Relaxed structures from a DFT study of these cases:
- the reaction Al(OCH3)2* + CH3OH(g) → Al(OCH3)3* + H* (on O) at a top Al atom (originally bonded to 3 O) on bare amorphous Al2O3
- the reaction Al(OCH3)3* + 3 H* (on O) → Al vacancy holding 3 H + Al(OCH3)3(g) at a top Al atom (originally bonded to 3 O) on bare amorphous Al2O3
- the reaction Al* + 3 CH3OH(g) → Al vacancy holding 3 H + Al(OCH3)3(g) at a top Al atom (originally bonded to 3 O) on bare amorphous Al2O3
- gaseous Al(OCH3)3
- a top Al atom (originally bonded to 3 O) carrying 2 OCH3 (the surface has 2 H on its O atoms) on bare amorphous Al2O3
- a top Al atom (originally bonded to 3 O) carrying 3 OCH3 (the surface has 3 H on its O atoms) on bare amorphous Al2O3

They can include metastable forms and reference structures, such as a clean host or a free molecule. Learned potentials proposed many of the starting structures, and made any amorphous part.

A slab (Al36C3H18O60), relaxed in r2SCAN+rVV10 with the first 52 atoms held:
117
Lattice="10.3634 0 0 -0.0736 10.699 0 0 0 30" pbc="T T F"
H 0.559 4.656 6
H 9.607 0.713 6.199
H 5.632 10.403 6.731
O 0.467 5.129 6.829
O 9.748 10.666 6.761
H 9.216 6.821 7.071
O 5.081 10.394 7.52
H 5.85 3.325 7.611
H 1.074 0.032 7.696
O 8.667 6.339 7.703
O 9.895 2.857 7.856
O 7.309 9.059 7.923
O 7.394 1.112 8.008
O 5.21 2.731 8.013
O 2.407 3.369 8.13
Al 9.449 4.684 8.081
Al 1.776 5.05 8.104
O 2.843 6.349 8.106
Al 8.641 10.293 8.097
O 1.708 0.529 8.281
Al 1.059 2.227 8.485
Al 5.694 1.061 8.626
O 7.882 4.029 8.639
O 9.609 8.793 8.656
Al 8.473 2.212 8.85
Al 5.698 9.097 8.78
Al 8.071 7.672 8.858
O 3.776 9.044 9.201
Al 3.864 3.176 9.336
O 0.419 4.942 9.326
O 9.387 0.712 9.424
Al 3.141 7.388 9.432
O 4.031 1.361 9.509
O 6.329 7.542 9.528
Al 2.936 10.63 9.5
O 5.972 10.427 9.972
Al 6.879 4.149 10.114
O 0.801 2.328 10.245
O 5.134 4.168 10.174
Al 10.305 8.272 10.16
O 1.593 7.613 10.329
O 9.011 7.104 10.36
O 7.605 2.534 10.503
O 2.728 4.054 10.619
Al 0.226 0.58 10.739
O 4.096 6.629 10.674
Al 0.954 4.024 10.781
O 1.936 10.629 10.955
O 7.274 5.504 11.122
Al 5.875 6.843 11.183
O 9.971 9.604 11.252
Al 4.009 4.947 11.604
Al 5.906 10.11 11.69
Al 8.859 6.147 11.808
Al 8.112 1.851 12.008
O 10.054 4.669 11.983
Al 1.87 7.164 12.047
O 6.313 8.405 12.109
O 9.808 1.369 12.168
O 7.293 0.357 12.428
O 0.146 7.289 12.495
O 5.162 6.02 12.645
O 4.401 10.519 12.583
O 2.394 5.574 12.674
Al 2.521 10.337 12.672
O 4.573 3.561 12.863
O 2.639 8.46 12.945
Al 10.122 8.96 12.907
O 2.259 1.398 13.268
O 7.624 2.782 13.403
O 8.095 6.572 13.367
O 0.842 10.165 13.567
Al 0.408 1.191 13.677
Al 3.52 2.483 13.704
Al 10.17 4.47 13.727
Al 7.123 8.172 13.701
O 8.645 9.093 13.805
Al 7.88 10.65 14.074
O 0.216 2.866 14.245
Al 6.053 3.101 14.203
Al 5.114 6.156 14.347
Al 2.363 5.394 14.442
Al 4.847 10.64 14.372
O 4.879 1.714 14.551
O 6.405 9.882 14.581
O 9.196 0.93 14.791
O 2.715 3.666 14.845
O 8.79 4.513 14.835
Al 2.771 8.33 14.763
O 6.046 4.75 14.916
O 0.715 5.4 14.94
Al 7.56 5.812 14.923
H 1.818 3.298 15.026
O 3.51 6.618 14.955
O 6.347 7.225 14.971
Al 8.782 2.668 15.113
O 3.558 9.801 15.093
O 1.273 8.063 15.579
O 7.09 2.441 15.737
H 0.785 8.87 15.754
Al 9.944 5.102 16.381
O 8.506 6.234 16.438
H 6.825 2.621 16.639
O 9.589 3.297 16.712
H 8.734 8.28 16.69
H 0.756 1.971 17.187
C 8.386 7.41 17.252
H 2.144 6.681 17.535
H 7.339 7.553 17.519
H 2.453 4.93 17.593
C 10.276 2.487 17.661
O 0.459 5.509 17.793
C 1.823 5.741 17.997
H 9.596 1.733 18.064
H 9.003 7.281 18.138
H 0.285 3.116 18.468
H 2.034 5.799 19.071

A slab (Al36C3H18O60), relaxed in r2SCAN+rVV10 with the first 52 atoms held:
117
Lattice="10.3634 0 0 -0.0736 10.699 0 0 0 30" pbc="T T F"
H 0.559 4.656 6
H 9.607 0.713 6.199
H 5.632 10.403 6.731
O 0.467 5.129 6.829
O 9.748 10.666 6.761
H 9.216 6.821 7.071
O 5.081 10.394 7.52
H 5.85 3.325 7.611
H 1.074 0.032 7.696
O 8.667 6.339 7.703
O 9.895 2.857 7.856
O 7.309 9.059 7.923
O 7.394 1.112 8.008
O 5.21 2.731 8.013
O 2.407 3.369 8.13
Al 9.449 4.684 8.081
Al 1.776 5.05 8.104
O 2.843 6.349 8.106
Al 8.641 10.293 8.097
O 1.708 0.529 8.281
Al 1.059 2.227 8.485
Al 5.694 1.061 8.626
O 7.882 4.029 8.639
O 9.609 8.793 8.656
Al 8.473 2.212 8.85
Al 5.698 9.097 8.78
Al 8.071 7.672 8.858
O 3.776 9.044 9.201
Al 3.864 3.176 9.336
O 0.419 4.942 9.326
O 9.387 0.712 9.424
Al 3.141 7.388 9.432
O 4.031 1.361 9.509
O 6.329 7.542 9.528
Al 2.936 10.63 9.5
O 5.972 10.427 9.972
Al 6.879 4.149 10.114
O 0.801 2.328 10.245
O 5.134 4.168 10.174
Al 10.305 8.272 10.16
O 1.593 7.613 10.329
O 9.011 7.104 10.36
O 7.605 2.534 10.503
O 2.728 4.054 10.619
Al 0.226 0.58 10.739
O 4.096 6.629 10.674
Al 0.954 4.024 10.781
O 1.936 10.629 10.955
O 7.274 5.504 11.122
Al 5.875 6.843 11.183
O 9.971 9.604 11.252
Al 4.009 4.947 11.604
Al 5.897 10.122 11.694
Al 8.846 6.154 11.802
O 10.045 4.691 11.948
Al 8.122 1.851 12.01
Al 1.865 7.158 12.054
O 6.3 8.416 12.105
O 9.814 1.339 12.183
O 7.287 0.365 12.443
O 0.145 7.316 12.511
O 5.158 6.012 12.646
O 4.392 10.497 12.604
O 2.41 5.574 12.658
Al 2.518 10.375 12.68
O 4.613 3.494 12.83
Al 10.098 8.987 12.895
O 2.617 8.462 12.978
O 2.272 1.403 13.327
O 8.075 6.615 13.345
O 7.642 2.786 13.408
O 0.84 10.149 13.618
Al 0.429 1.213 13.706
Al 10.21 4.49 13.677
Al 7.095 8.201 13.703
Al 3.483 2.571 13.84
O 8.64 9.107 13.831
Al 6.028 3.103 14.148
Al 7.882 10.677 14.099
O 0.14 2.889 14.198
Al 2.405 5.301 14.441
Al 5.083 6.109 14.351
Al 4.847 10.665 14.386
O 4.901 1.716 14.585
O 6.406 9.89 14.595
Al 2.882 8.309 14.738
O 9.206 0.944 14.833
O 8.817 4.583 14.801
O 0.716 5.54 14.805
O 2.915 3.777 14.934
O 6.072 4.743 14.893
Al 7.533 5.824 14.868
O 6.305 7.223 14.948
O 3.49 6.632 14.963
Al 8.81 2.72 15.066
O 3.59 9.786 15.147
O 7.162 2.499 15.766
O 1.424 8.136 15.846
H 0.821 8.887 15.873
Al 9.966 5.242 16.215
O 8.469 6.296 16.399
H 1.124 7.326 16.483
H 1.315 2.697 16.748
H 6.887 2.729 16.653
O 9.762 3.511 16.743
H 8.928 8.272 16.852
H 7.249 7.784 17.124
C 8.285 7.46 17.204
O 0.699 6.208 17.257
C 0.432 2.764 17.391
H 0.063 1.761 17.612
H 8.527 7.235 18.243
H 0.715 3.244 18.332
C 0.798 6.303 18.663
H 1.751 5.889 19.005
H 0.742 7.348 18.981
H -0.011 5.755 19.158

A slab (Al36C3H18O60), relaxed in r2SCAN+rVV10 with the first 52 atoms held:
117
Lattice="10.3634 0 0 -0.0736 10.699 0 0 0 30" pbc="T T F"
H 0.559 4.656 6
H 9.607 0.713 6.199
H 5.632 10.403 6.731
O 0.467 5.129 6.829
O 9.748 10.666 6.761
H 9.216 6.821 7.071
O 5.081 10.394 7.52
H 5.85 3.325 7.611
H 1.074 0.032 7.696
O 8.667 6.339 7.703
O 9.895 2.857 7.856
O 7.309 9.059 7.923
O 7.394 1.112 8.008
O 5.21 2.731 8.013
O 2.407 3.369 8.13
Al 9.449 4.684 8.081
Al 1.776 5.05 8.104
O 2.843 6.349 8.106
Al 8.641 10.293 8.097
O 1.708 0.529 8.281
Al 1.059 2.227 8.485
Al 5.694 1.061 8.626
O 7.882 4.029 8.639
O 9.609 8.793 8.656
Al 8.473 2.212 8.85
Al 5.698 9.097 8.78
Al 8.071 7.672 8.858
O 3.776 9.044 9.201
Al 3.864 3.176 9.336
O 0.419 4.942 9.326
O 9.387 0.712 9.424
Al 3.141 7.388 9.432
O 4.031 1.361 9.509
O 6.329 7.542 9.528
Al 2.936 10.63 9.5
O 5.972 10.427 9.972
Al 6.879 4.149 10.114
O 0.801 2.328 10.245
O 5.134 4.168 10.174
Al 10.305 8.272 10.16
O 1.593 7.613 10.329
O 9.011 7.104 10.36
O 7.605 2.534 10.503
O 2.728 4.054 10.619
Al 0.226 0.58 10.739
O 4.096 6.629 10.674
Al 0.954 4.024 10.781
O 1.936 10.629 10.955
O 7.274 5.504 11.122
Al 5.875 6.843 11.183
O 9.971 9.604 11.252
Al 4.009 4.947 11.604
Al 5.895 10.107 11.699
Al 8.922 6.061 11.75
Al 8.086 1.817 11.997
O 10.088 4.64 12.029
Al 1.877 7.131 12.06
O 6.359 8.396 12.102
O 9.792 1.378 12.161
O 0.147 7.335 12.433
O 7.274 0.326 12.462
O 5.223 6.019 12.631
O 4.41 10.526 12.623
O 2.49 5.594 12.738
Al 2.506 10.371 12.685
O 4.586 3.571 12.845
O 2.601 8.494 12.928
Al 10.129 8.985 12.89
O 2.223 1.441 13.24
O 7.553 2.826 13.334
O 8.223 6.395 13.353
Al 7.309 7.925 13.522
O 0.818 10.195 13.598
Al 0.381 1.24 13.683
Al 3.473 2.541 13.674
O 8.615 9.053 13.781
Al 10.105 4.553 13.857
Al 7.819 10.585 14.118
Al 5.992 3.17 14.205
O 0.109 2.894 14.299
Al 5.182 6.192 14.326
Al 4.886 0.04 14.432
O 4.804 1.806 14.594
Al 2.354 5.477 14.62
O 0.622 5.818 14.633
O 9.136 0.925 14.74
Al 2.832 8.368 14.698
O 2.782 3.738 14.826
Al 8.633 2.655 14.858
O 6.085 4.803 14.949
O 3.604 6.757 14.893
O 6.461 7.254 14.886
O 6.366 10.194 14.899
O 8.765 4.426 15.035
Al 7.696 5.813 15.034
O 3.457 9.899 15.069
H 2.263 3.42 15.574
O 1.286 8.132 15.632
O 7.09 2.503 15.782
H 0.967 8.992 15.929
H 6.798 1.654 16.123
O 8.868 6.77 16.147
Al 0.411 6.591 16.323
O 1.933 5.507 16.502
H 7.374 8.14 16.624
H 9.022 8.736 16.851
C 8.369 7.865 16.961
H 3.546 4.684 17.492
C 2.853 5.527 17.582
H 3.44 6.451 17.583
O 0.322 6.993 18.012
H 8.369 7.57 18.007
H 1.916 8.304 18.328
H 2.312 5.453 18.525
C 0.97 7.958 18.773
H 0.336 8.849 18.917
H 1.207 7.571 19.772

A slab (Al36C3H18O60), relaxed in r2SCAN+rVV10 with the first 52 atoms held:
117
Lattice="10.3634 0 0 -0.0736 10.699 0 0 0 30" pbc="T T F"
H 0.559 4.656 6
H 9.607 0.713 6.199
H 5.632 10.403 6.731
O 0.467 5.129 6.829
O 9.748 10.666 6.761
H 9.216 6.821 7.071
O 5.081 10.394 7.52
H 5.85 3.325 7.611
H 1.074 0.032 7.696
O 8.667 6.339 7.703
O 9.895 2.857 7.856
O 7.309 9.059 7.923
O 7.394 1.112 8.008
O 5.21 2.731 8.013
O 2.407 3.369 8.13
Al 9.449 4.684 8.081
Al 1.776 5.05 8.104
O 2.843 6.349 8.106
Al 8.641 10.293 8.097
O 1.708 0.529 8.281
Al 1.059 2.227 8.485
Al 5.694 1.061 8.626
O 7.882 4.029 8.639
O 9.609 8.793 8.656
Al 8.473 2.212 8.85
Al 5.698 9.097 8.78
Al 8.071 7.672 8.858
O 3.776 9.044 9.201
Al 3.864 3.176 9.336
O 0.419 4.942 9.326
O 9.387 0.712 9.424
Al 3.141 7.388 9.432
O 4.031 1.361 9.509
O 6.329 7.542 9.528
Al 2.936 10.63 9.5
O 5.972 10.427 9.972
Al 6.879 4.149 10.114
O 0.801 2.328 10.245
O 5.134 4.168 10.174
Al 10.305 8.272 10.16
O 1.593 7.613 10.329
O 9.011 7.104 10.36
O 7.605 2.534 10.503
O 2.728 4.054 10.619
Al 0.226 0.58 10.739
O 4.096 6.629 10.674
Al 0.954 4.024 10.781
O 1.936 10.629 10.955
O 7.274 5.504 11.122
Al 5.875 6.843 11.183
O 9.971 9.604 11.252
Al 4.009 4.947 11.604
Al 8.913 6.078 11.743
Al 5.9 10.151 11.696
Al 8.092 1.883 12.042
O 10.088 4.676 11.981
Al 1.89 7.191 12.05
O 6.364 8.44 12.062
O 9.778 1.375 12.159
O 0.155 7.307 12.479
O 7.222 0.394 12.554
Al 2.522 10.441 12.645
O 4.428 10.546 12.631
O 2.421 5.619 12.699
O 5.192 6.092 12.665
O 4.623 3.585 12.826
O 2.643 8.553 12.875
Al 10.206 8.98 12.977
O 2.309 1.504 13.27
O 8.195 6.463 13.335
O 7.612 2.877 13.387
Al 7.322 7.973 13.448
O 0.869 10.285 13.507
Al 0.444 1.289 13.657
Al 3.466 2.694 13.832
Al 10.223 4.551 13.75
O 8.608 9.108 13.785
Al 7.908 10.676 14.129
O 0.148 2.927 14.19
Al 6.024 3.213 14.177
Al 4.805 0.113 14.407
Al 5.104 6.277 14.364
Al 2.425 5.404 14.506
O 4.859 1.833 14.591
Al 2.693 8.411 14.683
O 9.206 0.966 14.802
O 8.827 4.568 14.88
O 6.065 4.884 14.929
O 6.431 7.394 14.86
O 6.369 10.183 14.941
O 2.956 3.877 14.962
O 0.729 5.52 14.967
Al 7.591 5.839 14.959
O 3.501 6.774 14.952
Al 8.805 2.719 15.087
O 1.017 8.234 15.132
O 3.576 9.802 15.136
H 0.713 7.344 15.337
H 6.303 9.335 15.416
O 7.103 2.549 15.71
Al 9.956 5.084 16.4
O 8.537 6.299 16.449
H 6.834 2.66 16.621
O 9.634 3.296 16.719
H 8.928 8.316 16.743
H 1.062 2.272 16.959
C 8.46 7.477 17.265
C 0.141 2.487 17.512
H 2.41 4.928 17.487
H 7.414 7.7 17.475
H 2.23 6.689 17.64
H 10.006 1.547 17.754
O 0.46 5.622 17.777
C 1.842 5.723 17.992
H 9.001 7.291 18.191
H 0.392 3.017 18.431
H 2.059 5.654 19.063

A slab (Al36C3H18O60), relaxed in r2SCAN+rVV10 with the first 52 atoms held:
117
Lattice="10.3634 0 0 -0.0736 10.699 0 0 0 30" pbc="T T F"
H 0.559 4.656 6
H 9.607 0.713 6.199
H 5.632 10.403 6.731
O 0.467 5.129 6.829
O 9.748 10.666 6.761
H 9.216 6.821 7.071
O 5.081 10.394 7.52
H 5.85 3.325 7.611
H 1.074 0.032 7.696
O 8.667 6.339 7.703
O 9.895 2.857 7.856
O 7.309 9.059 7.923
O 7.394 1.112 8.008
O 5.21 2.731 8.013
O 2.407 3.369 8.13
Al 9.449 4.684 8.081
Al 1.776 5.05 8.104
O 2.843 6.349 8.106
Al 8.641 10.293 8.097
O 1.708 0.529 8.281
Al 1.059 2.227 8.485
Al 5.694 1.061 8.626
O 7.882 4.029 8.639
O 9.609 8.793 8.656
Al 8.473 2.212 8.85
Al 5.698 9.097 8.78
Al 8.071 7.672 8.858
O 3.776 9.044 9.201
Al 3.864 3.176 9.336
O 0.419 4.942 9.326
O 9.387 0.712 9.424
Al 3.141 7.388 9.432
O 4.031 1.361 9.509
O 6.329 7.542 9.528
Al 2.936 10.63 9.5
O 5.972 10.427 9.972
Al 6.879 4.149 10.114
O 0.801 2.328 10.245
O 5.134 4.168 10.174
Al 10.305 8.272 10.16
O 1.593 7.613 10.329
O 9.011 7.104 10.36
O 7.605 2.534 10.503
O 2.728 4.054 10.619
Al 0.226 0.58 10.739
O 4.096 6.629 10.674
Al 0.954 4.024 10.781
O 1.936 10.629 10.955
O 7.274 5.504 11.122
Al 5.875 6.843 11.183
O 9.971 9.604 11.252
Al 4.009 4.947 11.604
Al 5.96 10.14 11.713
Al 8.946 6.042 11.774
O 9.968 4.487 11.86
Al 8.144 1.81 11.985
Al 1.754 7.175 12.054
O 9.819 1.294 12.204
O 6.324 8.408 12.188
O 0.028 7.324 12.481
O 7.246 0.44 12.636
O 2.182 5.593 12.567
O 5.272 5.875 12.565
O 4.435 10.49 12.591
Al 2.545 10.248 12.657
O 2.717 8.386 12.884
Al 10 8.99 12.898
O 7.781 3.047 13.192
O 3.878 4.001 13.273
O 2.356 1.301 13.429
Al 9.323 4.073 13.51
O 8.533 5.727 13.508
O 0.891 10.06 13.477
Al 0.512 1.117 13.685
Al 6.918 8.378 13.884
O 8.552 9.08 13.89
Al 3.475 2.489 14.01
O 0.099 2.834 14.17
Al 2.456 5.036 14.236
Al 5.183 5.762 14.26
Al 7.998 0.09 14.443
Al 4.843 10.625 14.365
O 5.025 1.749 14.474
Al 6.54 2.795 14.511
Al 2.952 8.107 14.653
O 6.383 9.866 14.746
O 3.595 6.375 14.814
O 6.484 6.948 14.782
O 9.661 0.631 14.986
O 6.189 4.469 15.002
Al 7.691 5.593 15.066
O 3.644 9.631 15.065
O 0.875 5.416 15.155
O 2.638 3.471 15.277
H 0.905 6.432 15.258
O 7.551 1.672 15.411
O 8.787 4.114 15.383
Al 9.273 2.317 15.524
O 1.408 7.865 15.459
H 0.87 8.66 15.509
H 1.816 3.184 15.692
H 9.019 8.248 16.422
Al 10.066 4.904 16.508
O 8.687 6.199 16.459
O 10.225 2.99 16.921
C 8.663 7.474 17.107
H 7.641 7.708 17.411
H 2.258 6.359 17.653
H 1.476 2.02 17.812
O 0.42 5.455 17.976
H 9.317 7.428 17.975
C 0.473 2.378 18.06
H 2.345 4.643 18.079
C 1.788 5.575 18.261
H 10.234 1.531 18.391
H 0.539 3.116 18.857
H 1.924 5.837 19.315

A slab (Al36C3H18O60), relaxed in r2SCAN+rVV10 with the first 52 atoms held:
117
Lattice="10.3634 0 0 -0.0736 10.699 0 0 0 30" pbc="T T F"
H 0.559 4.656 6
H 9.607 0.713 6.199
H 5.632 10.403 6.731
O 0.467 5.129 6.829
O 9.748 10.666 6.761
H 9.216 6.821 7.071
O 5.081 10.394 7.52
H 5.85 3.325 7.611
H 1.074 0.032 7.696
O 8.667 6.339 7.703
O 9.895 2.857 7.856
O 7.309 9.059 7.923
O 7.394 1.112 8.008
O 5.21 2.731 8.013
O 2.407 3.369 8.13
Al 9.449 4.684 8.081
Al 1.776 5.05 8.104
O 2.843 6.349 8.106
Al 8.641 10.293 8.097
O 1.708 0.529 8.281
Al 1.059 2.227 8.485
Al 5.694 1.061 8.626
O 7.882 4.029 8.639
O 9.609 8.793 8.656
Al 8.473 2.212 8.85
Al 5.698 9.097 8.78
Al 8.071 7.672 8.858
O 3.776 9.044 9.201
Al 3.864 3.176 9.336
O 0.419 4.942 9.326
O 9.387 0.712 9.424
Al 3.141 7.388 9.432
O 4.031 1.361 9.509
O 6.329 7.542 9.528
Al 2.936 10.63 9.5
O 5.972 10.427 9.972
Al 6.879 4.149 10.114
O 0.801 2.328 10.245
O 5.134 4.168 10.174
Al 10.305 8.272 10.16
O 1.593 7.613 10.329
O 9.011 7.104 10.36
O 7.605 2.534 10.503
O 2.728 4.054 10.619
Al 0.226 0.58 10.739
O 4.096 6.629 10.674
Al 0.954 4.024 10.781
O 1.936 10.629 10.955
O 7.274 5.504 11.122
Al 5.875 6.843 11.183
O 9.971 9.604 11.252
Al 4.009 4.947 11.604
Al 5.924 10.148 11.711
Al 8.935 6.02 11.768
Al 8.116 1.873 12.028
O 10.114 4.592 11.989
Al 1.804 7.17 12.048
O 9.82 1.39 12.172
O 6.323 8.411 12.173
O 0.089 7.355 12.503
O 7.237 0.423 12.583
O 2.441 5.615 12.595
O 5.202 5.957 12.647
O 4.38 10.479 12.594
Al 2.484 10.313 12.659
O 4.497 3.509 12.772
Al 9.99 9.018 12.915
O 2.616 8.436 12.962
O 7.538 2.989 13.206
O 2.296 1.347 13.339
O 8.533 5.835 13.504
O 0.825 10.136 13.537
Al 0.445 1.203 13.662
Al 3.452 2.544 13.817
Al 5.951 3.208 13.817
Al 9.783 4.507 13.842
Al 6.932 8.425 13.861
O 8.54 9.152 13.914
O 0.377 2.974 14.224
Al 2.353 5.307 14.322
Al 7.847 0.167 14.357
Al 5.14 6.061 14.353
Al 4.745 10.68 14.367
O 4.929 1.766 14.53
O 9.392 0.959 14.747
H 1.24 3.239 14.673
O 0.672 5.575 14.739
Al 2.77 8.272 14.73
O 6.28 9.881 14.679
O 2.733 3.73 14.85
O 6.5 7.062 14.848
O 6.041 4.624 14.931
O 3.5 6.593 14.921
Al 7.666 5.568 15.019
O 3.514 9.752 15.132
O 8.728 4.13 15.334
O 7.348 1.486 15.686
O 1.203 8.061 15.695
Al 8.945 2.407 15.756
H 6.482 1.644 16.065
Al 0.203 6.552 16.101
H 10.264 9.65 16.102
O 8.774 6.67 16.161
C 0.809 9.214 16.515
H 1.604 9.955 16.492
H 8.007 8.479 16.867
C 8.18 7.459 17.214
O 9.764 2.257 17.255
H 7.223 7.025 17.501
H 0.653 8.87 17.539
H 10.043 3.05 17.713
H 2.531 5.17 17.721
O 0.666 6.091 17.673
H 2.542 6.91 18.074
H 8.842 7.46 18.081
C 1.967 5.981 18.199
H 1.91 5.766 19.269

A slab (Al36C3H18O60), relaxed in r2SCAN+rVV10 with the first 52 atoms held:
117
Lattice="10.3634 0 0 -0.0736 10.699 0 0 0 30" pbc="T T F"
H 0.559 4.656 6
H 9.607 0.713 6.199
H 5.632 10.403 6.731
O 0.467 5.129 6.829
O 9.748 10.666 6.761
H 9.216 6.821 7.071
O 5.081 10.394 7.52
H 5.85 3.325 7.611
H 1.074 0.032 7.696
O 8.667 6.339 7.703
O 9.895 2.857 7.856
O 7.309 9.059 7.923
O 7.394 1.112 8.008
O 5.21 2.731 8.013
O 2.407 3.369 8.13
Al 9.449 4.684 8.081
Al 1.776 5.05 8.104
O 2.843 6.349 8.106
Al 8.641 10.293 8.097
O 1.708 0.529 8.281
Al 1.059 2.227 8.485
Al 5.694 1.061 8.626
O 7.882 4.029 8.639
O 9.609 8.793 8.656
Al 8.473 2.212 8.85
Al 5.698 9.097 8.78
Al 8.071 7.672 8.858
O 3.776 9.044 9.201
Al 3.864 3.176 9.336
O 0.419 4.942 9.326
O 9.387 0.712 9.424
Al 3.141 7.388 9.432
O 4.031 1.361 9.509
O 6.329 7.542 9.528
Al 2.936 10.63 9.5
O 5.972 10.427 9.972
Al 6.879 4.149 10.114
O 0.801 2.328 10.245
O 5.134 4.168 10.174
Al 10.305 8.272 10.16
O 1.593 7.613 10.329
O 9.011 7.104 10.36
O 7.605 2.534 10.503
O 2.728 4.054 10.619
Al 0.226 0.58 10.739
O 4.096 6.629 10.674
Al 0.954 4.024 10.781
O 1.936 10.629 10.955
O 7.274 5.504 11.122
Al 5.875 6.843 11.183
O 9.971 9.604 11.252
Al 4.009 4.947 11.604
Al 5.977 10.146 11.721
Al 8.916 6.017 11.767
O 10.072 4.564 11.931
Al 8.133 1.877 12.038
Al 1.773 7.181 12.038
O 9.821 1.297 12.206
O 6.329 8.402 12.189
O 2.262 5.619 12.547
O 0.073 7.351 12.506
O 7.279 0.417 12.631
O 5.268 5.875 12.568
Al 2.546 10.256 12.65
O 4.438 10.477 12.615
O 2.746 8.387 12.876
Al 9.976 9.002 12.882
O 7.621 3.044 13.194
O 3.892 3.991 13.296
O 2.355 1.28 13.43
O 8.574 5.813 13.522
O 0.892 10.028 13.511
Al 0.499 1.112 13.681
Al 9.804 4.433 13.734
Al 6.926 8.361 13.886
O 8.558 9.07 13.911
Al 3.465 2.475 14.029
O 0.158 2.825 14.186
Al 2.444 5.018 14.211
Al 5.178 5.714 14.26
Al 7.976 0.105 14.432
Al 4.832 10.604 14.394
O 4.983 1.719 14.535
Al 6.505 2.784 14.513
Al 3.051 8.059 14.595
O 6.378 9.849 14.747
O 3.583 6.343 14.837
O 6.461 6.93 14.775
O 0.729 5.33 14.868
O 9.636 0.654 14.962
Al 7.675 5.569 15.04
O 6.17 4.46 15.054
O 3.654 9.571 15.11
H 0.922 6.943 15.159
H 0.808 8.594 15.191
O 2.577 3.456 15.271
O 8.813 4.148 15.341
O 7.526 1.674 15.435
O 1.381 7.829 15.373
Al 9.232 2.354 15.468
H 1.672 3.153 15.452
Al 10.104 4.938 16.446
H 8.92 8.259 16.432
O 8.688 6.193 16.453
O 10.16 3.048 16.915
C 8.63 7.456 17.117
H 7.611 7.642 17.459
H 1.504 2.077 17.613
H 2.507 4.698 17.699
H 2.491 6.466 17.684
O 0.618 5.595 17.764
C 0.527 2.417 17.967
H 9.315 7.438 17.962
C 1.981 5.581 18.087
H 10.331 1.558 18.34
H 0.673 3.133 18.776
H 2.109 5.593 19.175
